Relaxed structures: CdSe/Zn0.4375Cd0.1875Mg0.375Se0.6875Te0.3125 on Zn0.125Cd0.875Se(001)

Each layer is strained to the substrate's lattice, and an alloy is one quasirandom cell.

Bulk Zn0.4375Cd0.1875Mg0.375Se0.6875Te0.3125, strained in its (001) plane (3 Cd, 6 Mg, 11 Se, 5 Te and 7 Zn atoms), relaxed in r2SCAN+rVV10:
32
Lattice="8.5659 0 0 0 8.5659 0 0 0 11.7625" pbc="T T T"
Mg 4.228 0.011 0.528
Zn 4.301 4.23 0.662
Cd 0.052 0.011 0.806
Zn 8.546 4.246 0.836
Se 2.19 4.258 2.004
Se 6.378 4.171 2.128
Se 2.278 0.027 2.194
Te 6.32 0.073 2.336
Cd 2.213 6.355 3.603
Cd 2.145 2.222 3.691
Zn 6.413 2.276 3.75
Mg 6.283 6.227 3.673
Se 4.376 2.228 5.152
Se 8.471 2.272 5.183
Se 4.29 6.389 5.249
Te 8.539 6.351 5.265
Mg 4.222 0.059 6.524
Mg 0.061 0.173 6.688
Mg 4.285 4.274 6.679
Zn 8.54 4.194 6.76
Se 2.109 4.202 8.041
Se 2.201 0.105 8.129
Se 6.438 4.253 8.127
Te 6.363 8.555 8.239
Mg 2.28 6.393 9.433
Zn 2.246 2.206 9.478
Zn 6.32 2.258 9.584
Zn 6.359 6.261 9.582
Te 0.028 2.243 10.93
Se 4.254 2.244 10.94
Se 4.335 6.292 11.011
Te 8.554 6.297 10.997

A superlattice of the two layers (30 Cd, 8 Mg, 41 Se, 7 Te and 10 Zn atoms), relaxed in r2SCAN:
96
Lattice="8.5659 0 0 0 8.5659 0 0 0 36.2362" pbc="T T T"
Cd 4.322 0.04 0.713
Cd 8.537 0.119 0.754
Cd 0.003 4.183 0.834
Cd 4.291 4.266 0.825
Se 2.157 0.045 2.267
Se 6.418 0.031 2.339
Se 2.15 4.256 2.362
Se 6.428 4.269 2.38
Cd 2.14 6.463 3.829
Cd 2.161 2.119 3.911
Cd 6.412 2.138 3.932
Cd 6.435 6.445 3.878
Se 0.019 6.435 5.42
Se 4.273 6.433 5.413
Se 0.011 2.141 5.45
Se 4.28 2.142 5.481
Cd 0.009 4.296 6.982
Cd 4.282 4.309 6.995
Cd 4.283 8.548 6.999
Cd 0.008 8.562 6.989
Se 6.432 4.289 8.544
Se 2.142 8.564 8.545
Se 6.432 8.564 8.536
Se 2.141 4.288 8.554
Cd 2.142 2.137 10.096
Cd 6.43 2.136 10.089
Cd 2.14 6.432 10.099
Cd 6.431 6.433 10.093
Se 4.287 2.112 11.644
Se 0.001 6.449 11.65
Se 4.288 6.452 11.64
Se 0.002 2.116 11.655
Cd 4.294 4.284 13.138
Cd 8.56 4.286 13.158
Cd 0.011 8.561 13.246
Cd 4.276 8.562 13.24
Se 2.153 4.298 14.676
Se 6.418 4.291 14.698
Se 2.146 8.546 14.823
Se 6.424 8.552 14.796
Cd 2.144 2.205 16.267
Cd 6.426 2.178 16.276
Cd 2.158 6.351 16.329
Cd 6.413 6.38 16.311
Se 4.282 2.228 17.829
Se 0.004 2.264 17.814
Se 4.295 6.335 17.909
Se 8.559 6.282 17.855
Cd 0.048 0.002 19.211
Mg 4.208 0.032 19.162
Zn 4.314 4.244 19.245
Zn 8.534 4.256 19.25
Se 2.144 4.26 20.485
Se 6.42 4.202 20.641
Se 2.204 0.032 20.708
Te 6.376 0.075 20.838
Cd 2.182 6.344 22.095
Cd 2.104 2.238 22.185
Zn 6.431 2.288 22.238
Mg 6.319 6.249 22.194
Se 4.365 2.211 23.606
Se 8.461 2.275 23.7
Se 4.284 6.377 23.709
Te 8.547 6.359 23.796
Mg 4.204 0.044 24.982
Mg 4.292 4.251 25.128
Mg 0.082 0.184 25.194
Zn 8.539 4.194 25.27
Se 2.126 4.185 26.511
Se 2.213 0.095 26.617
Se 6.423 4.253 26.597
Te 6.353 8.556 26.695
Mg 2.255 6.369 27.896
Zn 2.246 2.202 27.972
Zn 6.317 2.255 28.047
Zn 6.337 6.267 28.049
Te 0.02 2.241 29.405
Se 4.259 2.252 29.409
Se 4.311 6.287 29.467
Te 8.536 6.287 29.464
Mg 4.228 0.012 30.718
Zn 4.287 4.235 30.9
Cd 0.033 0.001 31.039
Zn 8.544 4.244 31.082
Se 2.192 4.251 32.259
Se 2.289 0.022 32.373
Se 6.364 4.174 32.363
Te 6.283 0.067 32.537
Cd 2.276 6.383 33.821
Cd 2.17 2.174 33.917
Mg 6.273 6.239 33.89
Zn 6.377 2.26 33.963
Se 8.461 2.187 35.324
Se 4.376 2.203 35.414
Te 8.551 6.398 35.4
Se 4.319 6.388 35.495
